Relaxed point defects in In2SiO5 (P-1)

Each is one defect in a periodic cell, named by the atoms that it adds and removes. Nearby atoms may have rearranged, and its site needn't be the most stable one. Unless it was free, the lattice is the bulk crystal's, which may come from another functional.

One O vacancy (In24O59Si12, charge +2), loosely relaxed in r2SCAN:
95
Lattice="1.1067 -8.6813 6.2092 4.1474 7.9091 6.1212 -8.9009 -0.4049 6.152" pbc="T T T"
O -0.992 -1.226 2.041
O -3.06 0.234 2.986
In -0.846 2.82 3.955
O -0.267 0.8 4.138
Si 1.236 0.205 4.402
O 2.23 1.487 4.689
O -3.916 -2.585 4.787
In -2.218 0.125 4.901
O -2.721 2.17 4.966
Si -2.374 -3.107 5.081
Si 2.999 5.186 5.062
O -1.469 -1.75 5.336
O -6.493 -0.752 5.681
O 1.229 -0.786 5.702
In 1.889 -2.828 5.889
O -0.088 3.295 5.977
O 3.061 4.175 6.331
O -2.171 -4.046 6.394
In -4.314 2.033 6.423
In -1.807 -6.176 6.54
O -3.647 -0.047 6.536
O 1.352 -7.33 6.91
O -0.984 0.983 6.957
In -0.416 -0.944 7.104
In -8.009 -0.954 7.292
Si -0.061 2.298 7.27
O -7.404 -2.967 7.364
O -6.193 1.77 7.479
O -3.689 -6.165 7.616
O 0.391 -2.768 7.57
O -4.655 -2.343 7.608
O 1.475 1.747 7.569
O 0.685 6.009 7.604
Si -3.697 -1.03 7.833
Si 1.669 7.306 7.831
O -2.185 -1.598 8.189
O -3.589 2.536 8.365
O 4.097 2.548 8.394
In -3.923 4.641 8.393
In 3.777 4.665 8.396
O -1.12 -5.683 8.475
In -1.512 -3.582 8.511
O -5.946 -5.277 8.585
O -0.528 3.053 8.65
O 1.828 -5.341 8.682
In -6.07 -2.997 9.029
In -0.689 5.259 9.01
In 1.867 -3.27 9.055
O -4.315 -0.223 9.11
O -7.105 -0.978 9.242
O 3.294 -0.265 9.217
In -5.34 1.827 9.406
In -2.923 -6.395 9.507
In 2.302 1.849 9.478
O -5.517 4.038 9.788
O 2.229 4.038 9.825
O -3.062 -4.206 9.903
In -2.135 2.444 10.002
In -7.473 -5.855 10.075
O -7.783 -3.752 10.114
O 0.012 -3.717 10.117
O -2.462 4.556 10.052
O -1.501 0.393 10.179
Si -5.345 -8.453 10.585
O -4.356 -7.162 10.847
O -5.136 -2.974 10.921
O 2.563 -2.953 10.989
In -3.487 -0.335 11.008
O 0.903 1.15 11.026
In 4.309 -0.287 11.121
O -3.949 1.711 11.09
O 3.72 1.748 11.062
Si -3.602 -3.497 11.272
Si -0.377 0.215 11.34
O -4.992 6.107 11.496
O -2.731 -2.138 11.62
O -0.04 -1.244 11.889
O -1.284 3.019 12.048
In -1.703 5.115 11.968
In 0.679 -3.254 12.068
O -6.763 -5.36 12.173
O -3.559 -4.499 12.552
In -5.533 1.647 12.61
O 2.831 -0.387 12.745
O -1.494 0.597 12.71
O -4.765 -0.386 12.811
Si -6.636 -6.429 13.399
Si -1.082 2.11 13.365
O -0.933 -3.419 13.541
In -1.58 -1.426 13.505
O -5.818 -2.739 13.772
Si -4.912 -1.401 14.081
O -3.413 -1.987 14.446
O -0.636 -1.349 15.399
O -2.701 0.053 16.382

One Si vacancy (In24O60Si11, charge -4), loosely relaxed in r2SCAN:
95
Lattice="1.1067 -8.6813 6.2092 4.1474 7.9091 6.1212 -8.9009 -0.4049 6.152" pbc="T T T"
O -1.143 -1.302 2.081
In 0.636 -0.155 2.146
O -3.177 0.145 3.031
O -0.462 0.806 3.682
O 1.106 -3.271 3.913
In -0.093 2.733 4.101
O 1.965 2.211 4.591
O -3.996 -2.691 4.768
In -2.022 0.169 4.903
Si -2.421 -3.137 5.007
O -2.697 2.148 4.994
Si 2.954 5.189 4.997
O -1.533 -1.799 5.28
O -6.411 -0.701 5.641
In 1.867 -2.761 5.879
O 1.314 -0.81 5.974
O -0.146 3.339 6.166
O -2.296 -4.132 6.286
In 3.125 2.037 6.303
O 3.086 4.222 6.316
In -1.996 -6.252 6.439
In -4.218 1.989 6.422
O -3.567 -0.094 6.557
O 1.45 -7.3 6.939
O -0.985 0.961 6.981
In -0.221 -0.974 7.27
O 0.325 -3.073 7.431
O -6.135 1.84 7.387
Si -0.125 2.274 7.385
O -7.499 -2.648 7.517
O -4.592 -2.365 7.593
O 0.572 5.99 7.597
O 1.434 1.806 7.651
Si -3.559 -1.107 7.826
Si 1.553 7.279 7.854
O -2.073 -1.741 8.105
O -1.214 -5.797 8.297
In 3.816 4.653 8.304
In -1.438 -3.744 8.426
O -3.661 2.48 8.416
In -4.035 4.607 8.399
O 1.881 -5.163 8.505
O -5.924 -5.121 8.633
O -0.642 3.017 8.745
In -0.791 5.249 9.046
In 1.688 -3.027 9.064
In -6.049 -2.742 9.088
O -6.47 -0.643 9.182
O -3.937 -0.3 9.181
O 0.537 -1.042 9.326
O 3.465 -0.222 9.273
In -5.49 1.329 9.343
In 2.489 1.794 9.443
In -2.827 -6.445 9.468
O -5.537 4.097 9.743
O 2.228 4.009 9.754
O -3.022 -4.237 9.865
In -7.416 -5.788 10.006
O 0.036 -3.959 10.147
In -2.269 2.444 10.094
O -2.553 4.569 10.101
O -1.463 0.461 10.359
Si -5.279 -8.428 10.579
Si 0.017 -0.189 10.601
O -4.305 -7.126 10.802
O 1.043 1.074 10.822
O -5.088 -3.012 10.939
O 2.471 -3.043 11.011
O -4.099 1.653 11.051
O 3.81 1.768 11.111
Si -3.553 -3.522 11.233
In -3.354 -0.278 11.229
In 4.506 -0.235 11.279
O -5.053 6.099 11.411
O -2.66 -2.179 11.565
O -0.033 -1.164 11.915
O -6.662 -5.337 12.029
In 0.551 -3.26 12.06
O -1.504 2.992 12.124
In -1.875 5.2 12.06
O -3.505 -4.519 12.515
O -4.871 -0.388 12.801
O 2.813 -0.424 12.77
O -2.159 0.621 13.12
Si -6.561 -6.337 13.307
Si -1.299 1.997 13.408
In -1.531 -1.316 13.507
O -1.003 -3.379 13.567
O 0.251 1.515 13.687
O -5.789 -2.747 13.853
Si -4.901 -1.391 14.09
O -3.388 -1.982 14.353
O -4.765 2.135 14.434
O -0.616 -1.348 15.388
O -2.628 0.106 16.368

One Si vacancy (In24O60Si11, charge -3, atomic moments summing to 0.8 μB), loosely relaxed in r2SCAN:
95
Lattice="1.1067 -8.6813 6.2092 4.1474 7.9091 6.1212 -8.9009 -0.4049 6.152" pbc="T T T"
O -1.122 -1.294 2.078
In 0.666 -0.163 2.194
O -3.157 0.163 3.013
O -0.425 0.759 3.758
O 1.108 -3.281 3.935
In -0.443 2.764 3.996
O 1.937 2.141 4.605
O -3.979 -2.683 4.775
In -2.062 0.138 4.9
O -2.67 2.161 4.95
Si -2.41 -3.143 5.024
Si 2.951 5.155 4.972
O -1.511 -1.807 5.309
O -6.417 -0.702 5.655
In 1.876 -2.827 5.894
O 1.314 -0.836 5.925
O -0.158 3.323 6.091
O -2.286 -4.14 6.307
O 3.078 4.218 6.312
In -4.21 2.009 6.41
In -1.96 -6.26 6.453
O -3.576 -0.075 6.534
O -0.975 0.954 6.949
O 1.442 -7.326 6.979
In -0.245 -0.971 7.27
Si -0.112 2.278 7.331
O 0.312 -3.047 7.418
O -6.139 1.845 7.411
O -7.496 -2.624 7.547
O -4.613 -2.327 7.606
O 1.441 1.793 7.624
O 0.589 5.988 7.596
Si -3.576 -1.069 7.824
Si 1.571 7.275 7.847
O -2.097 -1.716 8.104
O -1.183 -5.784 8.341
In 3.816 4.648 8.312
In -1.485 -3.716 8.407
O -3.619 2.499 8.394
In -4.01 4.618 8.417
O 1.836 -5.176 8.538
O -5.916 -5.125 8.643
O -0.622 3.025 8.697
In -0.775 5.249 9.047
In 1.656 -3.023 9.068
In -6.04 -2.781 9.104
O -3.953 -0.234 9.157
O 0.551 -1.014 9.301
O -6.455 -0.645 9.3
O 3.476 -0.221 9.276
In -5.442 1.462 9.365
In 2.489 1.793 9.439
In -2.859 -6.439 9.456
O -5.531 3.988 9.745
O 2.239 4.007 9.772
O -3.046 -4.237 9.858
In -7.425 -5.804 10.01
O -0.041 -3.872 10.136
In -2.218 2.446 10.087
O -2.535 4.567 10.1
O -1.453 0.462 10.355
Si -5.273 -8.437 10.586
Si 0.029 -0.183 10.597
O -4.293 -7.136 10.816
O 1.053 1.082 10.83
O 2.475 -3.063 10.987
O -5.099 -3.027 10.962
O -4.065 1.677 11.068
O 3.816 1.755 11.12
Si -3.553 -3.52 11.238
In -3.357 -0.271 11.204
In 4.522 -0.258 11.283
O -5.04 6.063 11.31
O -2.672 -2.17 11.557
O -0.018 -1.173 11.9
O -6.675 -5.374 12.052
In 0.571 -3.266 12.063
O -1.492 3.002 12.131
In -1.877 5.202 12.062
O -3.491 -4.519 12.519
In -5.744 1.631 12.474
O -4.88 -0.396 12.794
O 2.83 -0.431 12.76
O -2.142 0.621 13.125
Si -6.577 -6.356 13.345
Si -1.29 2 13.409
In -1.524 -1.314 13.501
O -0.988 -3.37 13.564
O 0.271 1.531 13.682
O -5.831 -2.718 13.848
Si -4.898 -1.388 14.093
O -3.394 -1.998 14.342
O -4.762 2.14 14.446
O -0.606 -1.349 15.391
O -2.62 0.101 16.379

One In vacancy (In23O60Si12, charge -3), loosely relaxed in r2SCAN:
95
Lattice="1.1067 -8.6813 6.2092 4.1474 7.9091 6.1212 -8.9009 -0.4049 6.152" pbc="T T T"
O -0.964 -1.228 1.993
O -2.955 0.192 3.124
O 1.048 -3.326 3.94
O -0.193 0.864 4.07
Si 1.303 0.247 4.368
O 2.264 1.564 4.642
O -3.996 -2.669 4.777
Si -2.422 -3.14 5.002
O -2.656 2.127 4.976
Si 2.98 5.201 5.017
O -1.484 -1.855 5.103
In -1.828 0.12 5.345
O 1.326 -0.73 5.605
O -6.497 -0.794 5.677
In 1.649 -2.726 5.926
O -0.079 3.349 5.956
O -2.357 -4.092 6.327
O 3.069 4.209 6.308
In -4.245 2.013 6.403
In -1.985 -6.186 6.487
O -3.639 -0.054 6.62
O 1.403 -7.29 6.94
O -0.956 1.032 6.994
Si -0.047 2.306 7.231
In -7.99 -0.941 7.28
O 0.297 -3.171 7.402
O -7.434 -2.977 7.366
O -6.161 1.836 7.472
O 1.54 1.895 7.506
O -4.769 -2.264 7.631
O 0.694 6.051 7.62
Si -3.715 -1.024 7.934
Si 1.689 7.34 7.915
O -3.522 2.55 8.348
O -1.206 -5.689 8.399
In -1.522 -3.513 8.379
O -2.334 -1.657 8.399
In -3.892 4.652 8.359
In 3.73 4.665 8.416
O -0.505 3.089 8.628
O -5.919 -5.203 8.669
O 1.851 -5.246 8.686
In 1.546 -2.875 9.033
In -0.693 5.276 9.002
In -6.098 -2.989 9.079
O -7.055 -0.911 9.167
O -4.327 -0.171 9.2
O 3.485 -0.186 9.204
O 0.72 -0.993 9.42
In 2.368 1.759 9.405
In -5.281 1.854 9.387
In -2.858 -6.507 9.494
O -5.405 4.047 9.805
O 2.153 3.95 9.756
O -3.102 -4.291 9.879
In -2.036 2.418 10.017
In -7.446 -5.828 10.104
In 0.273 -5.817 10.082
O -2.444 4.529 10.063
O -0.121 -3.736 10.162
O -1.452 0.42 10.349
Si -5.326 -8.47 10.604
Si 0.055 -0.206 10.613
O -4.329 -7.195 10.861
O -5.18 -3.044 10.948
O 2.546 -2.997 10.929
O 0.993 1.142 10.886
In -3.362 -0.281 11.097
O -3.915 1.766 11.079
O 3.727 1.79 11.093
Si -3.627 -3.535 11.227
In 4.327 -0.215 11.18
O -5.036 6.145 11.47
O -2.754 -2.181 11.582
In 0.677 -3.219 12.048
O -0.023 -1.155 11.959
In -1.706 5.028 12.008
O -6.71 -5.346 12.128
O -1.341 2.909 12.128
O -3.52 -4.523 12.53
In -5.493 1.664 12.57
O -4.816 -0.394 12.759
O 2.838 -0.358 12.809
O -2.164 0.601 13.147
Si -6.618 -6.337 13.419
Si -1.264 1.932 13.436
O -0.927 -3.353 13.542
In -1.538 -1.323 13.475
O 0.286 1.448 13.74
O -5.879 -2.681 13.781
Si -4.9 -1.405 14.037
O -3.404 -2.017 14.368
O -4.759 2.158 14.521
O -0.633 -1.367 15.42
O -2.673 0.057 16.429

One interstitial O atom (In24O61Si12, charge -2), loosely relaxed in r2SCAN:
97
Lattice="1.1067 -8.6813 6.2092 4.1474 7.9091 6.1212 -8.9009 -0.4049 6.152" pbc="T T T"
O -0.985 -1.247 2.082
O -3.018 0.199 3.022
O 1.121 -3.354 3.991
O -0.235 0.825 4.115
Si 1.263 0.221 4.421
O 2.222 1.531 4.666
O -3.929 -2.643 4.805
O -2.666 2.142 4.922
In -2.126 0.12 4.987
Si -2.368 -3.141 5.094
Si 2.978 5.163 5.092
O -1.458 -1.792 5.268
O 1.217 -0.765 5.717
O -6.486 -0.81 5.759
In 1.912 -2.839 5.921
O -0.137 3.333 5.967
O -2.284 -4.095 6.407
In -4.247 2.105 6.405
O 3.026 4.181 6.391
In -1.883 -6.207 6.494
O -3.688 0.015 6.533
O -0.934 0.979 6.935
O 1.405 -7.294 7.083
Si -0.059 2.328 7.248
In -8.018 -0.948 7.33
In -0.259 -0.932 7.316
O -7.397 -2.978 7.416
O 0.34 -2.926 7.401
O -6.139 1.853 7.523
O 1.491 1.85 7.533
O -4.671 -2.277 7.637
O 0.686 6.01 7.609
Si -3.683 -0.973 7.834
Si 1.689 7.297 7.845
O -2.177 -1.58 7.946
O -1.219 -5.658 8.442
O -3.531 2.585 8.37
In 3.786 4.663 8.466
O -0.553 3.062 8.631
O -5.907 -5.248 8.667
O 1.847 -5.197 8.7
In -1.735 -3.516 8.702
In -0.686 5.255 9.032
In -6.014 -3.049 9.068
In 1.678 -2.977 9.055
O -4.204 -0.175 9.15
O 3.402 -0.238 9.071
O -7.075 -0.979 9.269
O 0.564 -0.986 9.32
In 2.423 1.731 9.402
In -5.249 1.787 9.421
In -2.961 -6.482 9.472
O 2.235 3.973 9.847
O -3.323 -4.456 9.894
O -5.425 3.983 9.895
In -7.433 -5.868 10.121
In 0.271 -5.839 10.067
O -0.05 -3.74 10.141
In -2.106 2.426 10.067
O -2.425 4.538 10.104
O -1.456 0.453 10.315
O -2.527 -2.291 10.483
Si 0.016 -0.185 10.634
Si -5.305 -8.49 10.688
O -4.31 -7.22 10.916
In 4.32 -0.377 10.949
O 1.054 1.073 10.878
O -5.158 -2.966 10.951
O 2.553 -2.977 10.979
O -3.913 1.699 11.096
O 3.78 1.685 11.075
In -3.339 -0.401 11.161
Si -3.543 -3.381 11.25
O -5.036 6.088 11.605
O -0.082 -1.17 11.935
In -1.684 5.035 12.035
In 0.616 -3.213 12.072
O -1.342 2.912 12.133
O -6.699 -5.386 12.171
O -3.399 -4.499 12.494
O -3.454 -2.069 12.615
In -5.489 1.673 12.59
O 2.876 -0.411 12.752
O -4.959 -0.305 12.769
O -2.157 0.58 13.145
Si -1.252 1.912 13.421
Si -6.599 -6.366 13.472
O -0.932 -3.33 13.586
In -1.597 -1.327 13.63
O 0.304 1.418 13.678
O -5.76 -2.788 13.792
Si -4.702 -1.491 13.919
In -2.847 -3.991 14.601
O -4.742 2.17 14.55
O -3.44 -1.984 14.966
O -0.587 -1.378 15.503
O -2.637 0.06 16.524

One interstitial O atom (In24O61Si12, charge -1, atomic moments summing to 0.9 μB), loosely relaxed in r2SCAN:
97
Lattice="1.1067 -8.6813 6.2092 4.1474 7.9091 6.1212 -8.9009 -0.4049 6.152" pbc="T T T"
O -0.97 -1.235 2.068
O -3.023 0.162 3.071
O 1.12 -3.353 3.992
O -0.228 0.814 4.135
Si 1.268 0.209 4.439
O 2.248 1.504 4.694
O -3.926 -2.613 4.82
O -2.686 2.136 4.937
In -2.124 0.12 5.033
Si -2.369 -3.116 5.099
Si 2.985 5.179 5.072
O -1.437 -1.789 5.295
O 1.239 -0.777 5.737
O -6.493 -0.802 5.76
In 1.922 -2.847 5.922
O -0.126 3.312 5.975
O -2.306 -4.092 6.401
In -4.284 2.092 6.408
O 3.059 4.182 6.364
In -1.96 -6.204 6.503
O -3.696 0.017 6.548
O -0.925 0.965 6.944
O 1.39 -7.317 7.014
In -7.984 -0.957 7.346
In -0.257 -0.948 7.314
Si -0.048 2.31 7.258
O -7.395 -2.984 7.413
O 0.322 -2.963 7.401
O -6.168 1.823 7.538
O 1.505 1.827 7.553
O 0.698 6.001 7.622
O -4.688 -2.267 7.652
Si -3.691 -0.971 7.85
O -2.186 -1.6 7.939
Si 1.687 7.289 7.88
O -1.218 -5.711 8.43
O -3.539 2.581 8.365
O 4.143 2.565 8.41
In 3.791 4.667 8.446
In -1.675 -3.58 8.572
O -0.531 3.049 8.643
O -5.914 -5.239 8.663
O 1.81 -5.233 8.695
In -0.67 5.249 9.046
In -6.023 -3.043 9.076
In 1.634 -3.023 9.081
O -4.208 -0.157 9.161
O -7.073 -0.986 9.282
O 0.57 -0.994 9.301
O 3.384 -0.199 9.276
In -5.262 1.819 9.434
In -2.957 -6.527 9.477
In 2.397 1.815 9.456
O -3.269 -4.469 9.847
O 2.222 4.016 9.838
O -5.422 4.025 9.852
In -7.43 -5.864 10.113
In 0.248 -5.862 10.094
In -2.098 2.433 10.062
O -2.424 4.541 10.1
O -0.092 -3.765 10.151
O -2.608 -2.266 10.29
O -1.459 0.446 10.3
Si 0.016 -0.195 10.611
Si -5.33 -8.488 10.684
O -4.353 -7.199 10.911
O 1.031 1.076 10.878
O -5.133 -2.988 10.955
O 2.536 -3.012 10.983
O -3.925 1.718 11.116
O 3.755 1.781 11.135
Si -3.522 -3.434 11.175
In -3.336 -0.338 11.156
In 4.329 -0.252 11.193
O -5.044 6.119 11.56
O -0.064 -1.19 11.904
In -1.681 5.041 12.034
In 0.632 -3.24 12.085
O -1.324 2.919 12.128
O -6.69 -5.388 12.174
O -3.041 -2.114 12.282
O -3.433 -4.504 12.472
In -5.489 1.653 12.611
O 2.831 -0.391 12.805
O -4.881 -0.372 12.858
O -2.164 0.591 13.123
Si -1.264 1.921 13.417
Si -6.617 -6.382 13.464
O -0.904 -3.328 13.603
In -1.5 -1.285 13.606
O 0.28 1.389 13.694
O -5.839 -2.704 13.848
Si -4.884 -1.387 14.134
In -2.808 -3.996 14.566
O -3.428 -1.969 14.655
O -0.593 -1.374 15.509
O -2.672 0.038 16.488

One interstitial Si atom (In24O60Si13, charge +4), loosely relaxed in r2SCAN:
97
Lattice="1.1067 -8.6813 6.2092 4.1474 7.9091 6.1212 -8.9009 -0.4049 6.152" pbc="T T T"
O -1.087 -1.23 2.156
O -3.137 0.205 3.073
O 1.047 -3.335 3.973
O -0.183 0.84 4.045
Si 1.31 0.222 4.404
O 2.269 1.539 4.629
O -4.004 -2.571 4.846
O -2.603 2.142 4.841
In -2.02 0.127 4.863
Si -2.454 -3.105 5.13
Si 2.974 5.2 5.112
O -1.565 -1.749 5.441
O 1.197 -0.761 5.699
O -6.364 -0.603 5.725
In 1.864 -2.855 5.888
O -0.329 3.292 6.016
Si -5.344 0.645 6.224
O -2.369 -4.091 6.421
O 2.966 4.225 6.406
In -2.033 -6.225 6.475
In -2.63 3.195 6.58
O -3.915 0.053 6.667
O 1.409 -7.37 6.92
O -1.018 0.985 6.92
In -0.299 -0.936 7.287
O -6.107 1.578 7.315
Si -0.026 2.259 7.273
O -7.442 -2.963 7.369
O 0.303 -2.967 7.374
In -8.17 -1.011 7.42
O 1.498 1.789 7.507
O 0.623 6.011 7.626
O -4.74 -2.259 7.678
Si 1.586 7.314 7.891
Si -3.726 -1.031 7.996
O -2.222 -1.581 8.159
O -1.181 -5.725 8.382
In -1.548 -3.609 8.423
O 4.08 2.569 8.384
O -3.475 2.677 8.415
In 3.684 4.652 8.476
O 2.008 -5.275 8.585
O -0.578 3.016 8.624
In -4.041 4.781 8.623
O -5.922 -5.271 8.7
In 1.665 -2.945 9.038
In -0.682 5.195 9.035
In -6.107 -3.06 9.075
O -7.056 -0.983 9.239
O 0.559 -0.975 9.246
O -4.259 -0.169 9.246
O 3.382 -0.216 9.21
In -5.22 1.841 9.381
In 2.362 1.814 9.44
In -2.935 -6.373 9.502
In 0.387 -5.855 9.886
O -3.064 -4.239 9.892
O -5.489 3.993 9.895
O 2.138 4.046 9.863
In -7.526 -5.857 10.057
O -0.013 -3.789 10.099
In -2.061 2.439 10.136
O -2.437 4.595 10.144
O -1.497 0.415 10.278
Si -0.001 -0.19 10.562
O 0.984 1.097 10.845
O -4.325 -7.384 10.916
O -5.154 -3.05 10.955
O 2.575 -2.908 10.951
O -3.937 1.827 11.105
O 3.713 1.764 11.119
In 4.222 -0.273 11.162
In -3.378 -0.204 11.206
Si -3.601 -3.491 11.262
O -2.719 -2.13 11.523
O -4.987 6.131 11.524
O -0.016 -1.204 11.851
In 0.757 -3.19 12.016
O -6.648 -5.43 12.058
In -1.686 4.938 12.089
O -1.313 2.866 12.16
O -3.4 -4.463 12.564
In -5.508 1.696 12.575
O -4.887 -0.38 12.752
O 2.801 -0.4 12.802
O -2.163 0.537 13.111
Si -6.63 -6.424 13.321
In -1.563 -1.433 13.322
O -0.931 -3.514 13.487
Si -1.277 1.865 13.455
O -5.848 -2.709 13.776
O 0.277 1.387 13.775
Si -4.927 -1.368 14.041
O -3.414 -1.955 14.366
O -0.714 -1.483 15.309
O -2.756 0.013 16.366
Si -1.327 -0.648 16.5

One interstitial In atom (In25O60Si12, charge +3), loosely relaxed in r2SCAN:
97
Lattice="1.1067 -8.6813 6.2092 4.1474 7.9091 6.1212 -8.9009 -0.4049 6.152" pbc="T T T"
O -0.964 -1.177 2.076
O -3.037 0.24 3.077
O 1.115 -3.347 3.982
O -0.257 0.845 4.159
Si 1.25 0.221 4.469
O 2.208 1.534 4.746
O -3.95 -2.6 4.822
In -2.141 0.117 4.995
O -2.786 2.174 5.031
Si -2.395 -3.117 5.11
Si 2.98 5.187 5.113
O -1.498 -1.775 5.42
O -6.469 -0.755 5.691
O 1.192 -0.776 5.757
In 1.855 -2.856 5.903
O -0.205 3.319 5.991
O -2.322 -4.107 6.4
In -4.679 1.83 6.377
O 2.994 4.211 6.405
In -1.986 -6.227 6.462
O -3.642 -0.006 6.603
In -2.309 3.389 6.647
O -0.915 1.006 6.938
O 1.313 -7.309 6.995
In -0.321 -0.949 7.314
Si 0.07 2.267 7.265
O 0.285 -2.975 7.397
O -7.405 -2.937 7.398
In -7.965 -0.914 7.351
O -6.295 1.713 7.615
O 1.576 1.839 7.571
O 0.708 6.046 7.644
O -4.682 -2.273 7.671
Si -3.682 -1.001 7.912
Si 1.698 7.348 7.894
O -2.191 -1.603 8.219
O -3.545 2.646 8.248
O -1.215 -5.741 8.43
In -1.565 -3.618 8.438
O -0.654 3.094 8.506
In 3.781 4.71 8.459
O 1.801 -5.162 8.63
O -5.869 -5.228 8.667
In -4.072 4.767 8.666
In 1.626 -2.961 9.05
In -6.055 -3.022 9.077
In -0.661 5.333 9.052
O -4.24 -0.164 9.198
O 3.425 -0.198 9.209
O -7.078 -0.956 9.306
O 0.576 -0.976 9.272
In -2.987 -6.415 9.432
In -5.311 1.77 9.46
In 2.468 1.851 9.468
O 2.211 4.057 9.836
In 0.324 -5.863 9.948
O -3.09 -4.247 9.854
O -5.504 3.945 9.903
In -7.411 -5.864 10.073
In -2.059 2.46 10.125
O -2.436 4.564 10.061
O -0.078 -3.773 10.191
O -1.477 0.454 10.247
Si -5.406 -8.535 10.542
Si 0.025 -0.138 10.557
O -4.419 -7.217 10.741
O 1.005 1.152 10.807
O 2.586 -2.917 10.933
O -5.138 -3.057 10.982
In -3.35 -0.253 11.145
O -3.928 1.796 11.066
O 3.771 1.781 11.14
Si -3.582 -3.503 11.227
In 4.303 -0.263 11.176
O -4.983 6.102 11.47
O -2.699 -2.166 11.558
O -0.026 -1.109 11.876
In 0.814 -3.046 12.018
In -1.684 5.077 12.047
O -6.629 -5.407 12.129
O -1.34 2.957 12.119
O -3.358 -4.562 12.497
In -5.435 1.692 12.616
O -4.851 -0.393 12.742
O 2.803 -0.394 12.774
O -2.181 0.616 13.061
Si -6.7 -6.378 13.424
In -1.55 -1.306 13.416
Si -1.268 1.939 13.398
O -0.861 -3.36 13.479
O 0.281 1.418 13.665
O -5.853 -2.71 13.8
Si -4.92 -1.373 14.041
O -3.407 -1.988 14.338
O -4.727 2.194 14.542
O -0.688 -1.433 15.368
O -2.736 -0.001 16.396

One interstitial In atom (In25O60Si12, charge +1), loosely relaxed in r2SCAN:
97
Lattice="1.1067 -8.6813 6.2092 4.1474 7.9091 6.1212 -8.9009 -0.4049 6.152" pbc="T T T"
O -0.959 -1.21 2.067
O -3.02 0.2 3.052
In -0.846 2.857 3.962
O -0.254 0.841 4.107
Si 1.249 0.257 4.41
O 2.225 1.551 4.664
O -3.932 -2.638 4.825
O -2.711 2.179 4.945
In -2.13 0.137 5.001
Si -2.382 -3.111 5.081
Si 2.987 5.194 5.076
O -1.483 -1.78 5.406
O 1.207 -0.706 5.729
O -6.469 -0.793 5.755
In 2.024 -2.67 5.872
O -0.114 3.347 5.977
O -2.219 -4.156 6.359
O 3.05 4.201 6.363
In -4.219 2.089 6.466
O -3.643 0.002 6.597
In -0.02 -4.909 6.707
O -0.964 1.011 6.931
O 1.426 -7.269 7.004
O 0.385 -2.947 7.326
In -7.988 -0.946 7.315
In -0.326 -0.916 7.277
Si -0.049 2.331 7.253
O -7.388 -2.975 7.392
O 1.499 1.813 7.518
O -6.093 1.805 7.567
O 0.701 6.011 7.635
O -4.634 -2.306 7.657
Si -3.703 -0.969 7.9
Si 1.693 7.291 7.88
O -2.192 -1.559 8.211
O -1.243 -5.664 8.383
O -3.502 2.59 8.396
In 3.81 4.686 8.415
In -3.89 4.705 8.458
O -5.893 -5.179 8.629
O 1.75 -5.191 8.611
O -0.506 3.076 8.642
In -1.76 -3.522 8.735
In -0.683 5.28 9.043
In -6.048 -2.977 9.058
In 1.676 -2.958 9.108
O 0.546 -1.027 9.235
O -4.269 -0.196 9.216
O 3.428 -0.161 9.239
O -7.093 -0.976 9.274
In 2.387 1.879 9.407
In -2.982 -6.515 9.516
In -5.224 1.85 9.467
O -5.452 4.049 9.836
O 2.258 4.062 9.821
In -7.37 -5.881 9.971
O -3.211 -4.338 9.986
In -2.048 2.436 10.046
O -0.092 -3.708 10.142
O -2.418 4.549 10.105
O -7.751 -3.768 10.169
O -1.524 0.39 10.257
Si -0.038 -0.224 10.521
Si -5.312 -8.483 10.673
O 0.928 1.103 10.717
O -4.357 -7.171 10.952
O 2.547 -2.962 11.003
O -5.094 -2.888 10.952
O -3.917 1.775 11.136
O 3.753 1.793 11.118
In -3.389 -0.276 11.178
In 4.338 -0.268 11.16
Si -3.605 -3.494 11.34
O -2.655 -2.181 11.548
O -5.002 6.118 11.529
O 0.002 -1.126 11.881
In -1.674 5.041 12.03
In 0.656 -3.21 12.099
O -1.279 2.891 12.102
O -6.711 -5.368 12.198
O -3.581 -4.47 12.634
In 1.79 1.451 12.579
In -5.521 1.673 12.587
O -4.883 -0.41 12.769
O 2.838 -0.414 12.771
O -2.263 0.589 13.108
Si -1.354 1.913 13.395
Si -6.491 -6.405 13.479
In -1.48 -1.278 13.531
O -0.924 -3.31 13.577
O 0.133 1.27 13.79
O -5.83 -2.673 13.852
Si -4.871 -1.356 14.095
O -3.376 -1.951 14.403
O -4.749 2.166 14.526
O -0.589 -1.351 15.482
O -2.666 0.032 16.471
